Relaxed structures: In0.4375Ga0.5625As/InP on In0.375Al0.625As(001)

Each layer is strained to the substrate's lattice, and an alloy is one quasirandom cell.

Bulk InP, strained in its (001) plane (InP), relaxed in r2SCAN+rVV10:
{"group": "I-4m2", "cell": {"a": 4.117, "c": 5.951}, "sites": [["In", "2a", 0, 0, 0], ["P", "2d", 0, 0.5, 0.75]]}

A superlattice of the two layers (24 As, 14 Ga, 34 In and 24 P atoms), relaxed in r2SCAN:
96
Lattice="8.235 0 0 0 8.235 0 0 0 35.4266" pbc="T T T"
Ga 4.134 4.135 0.76
In 8.211 4.132 0.771
Ga 4.135 8.213 0.799
In 8.213 8.219 0.778
As 2.164 4.201 2.197
As 2.147 8.151 2.235
As 6.084 0.004 2.309
As 6.063 4.114 2.273
In 2.107 2.075 3.706
Ga 6.115 2.076 3.681
Ga 2.114 6.158 3.657
Ga 6.124 6.16 3.661
As 8.234 6.093 4.971
As 8.117 2.153 5.092
As 4.122 6.174 5.108
As 4.228 2.055 5.231
Ga 4.147 4.152 6.531
Ga 8.19 4.162 6.504
Ga 4.159 8.195 6.539
In 8.199 8.203 6.531
As 2.06 4.121 7.837
As 2.169 0.003 7.934
As 6.158 4.225 7.957
As 6.069 8.134 8.053
In 2.131 2.089 9.487
In 6.12 2.087 9.492
In 2.119 6.151 9.482
Ga 6.119 6.156 9.482
As 8.13 6.172 10.849
As 0.009 2.062 10.972
As 4.229 6.152 11.066
As 4.127 2.075 11.191
Ga 4.162 4.153 12.532
In 8.198 4.159 12.491
Ga 4.163 8.193 12.503
In 8.199 8.192 12.48
As 2.149 4.231 13.922
As 2.154 8.119 13.907
As 6.089 8.23 14.036
As 6.093 4.12 14.051
In 2.089 2.055 15.372
Ga 6.134 2.055 15.422
Ga 2.099 6.178 15.397
Ga 6.144 6.178 15.426
As 0.01 6.181 16.743
As 8.144 2.054 16.817
As 4.113 6.177 16.821
As 4.197 2.056 16.898
In 4.129 4.138 18.447
In 8.221 4.139 18.393
In 8.22 8.215 18.394
In 4.129 8.212 18.45
P 2.043 4.119 19.895
P 6.19 4.135 19.925
P 2.042 8.232 19.896
P 6.19 8.216 19.927
In 2.051 2.058 21.391
In 6.183 2.059 21.396
In 2.05 6.176 21.398
In 6.183 6.176 21.43
P 0.001 2.058 22.892
P 4.115 2.058 22.88
P 0.008 6.176 22.907
P 4.108 6.176 22.894
In 0.002 0.003 24.387
In 4.115 0.003 24.383
In 0.002 4.114 24.386
In 4.115 4.114 24.382
P 2.057 0.001 25.876
P 6.177 0 25.873
P 2.058 4.116 25.875
P 6.177 4.117 25.872
In 2.053 2.059 27.365
In 6.182 2.059 27.366
In 2.053 6.175 27.366
In 6.182 6.175 27.366
P 4.116 2.06 28.839
P 4.117 6.175 28.844
P 0.002 2.06 28.868
P 0.001 6.175 28.871
In 4.115 0.003 30.324
In 4.115 4.114 30.328
In 0.004 0.002 30.365
In 0.004 4.115 30.371
P 2.082 0.004 31.841
P 6.155 0.011 31.826
P 2.083 4.114 31.848
P 6.153 4.106 31.833
In 2.107 2.055 33.345
In 6.128 2.055 33.339
In 2.108 6.18 33.332
In 6.132 6.18 33.296
P 8.22 6.178 34.716
P 8.233 2.056 34.753
P 4.119 2.049 34.931
P 4.141 6.184 34.895
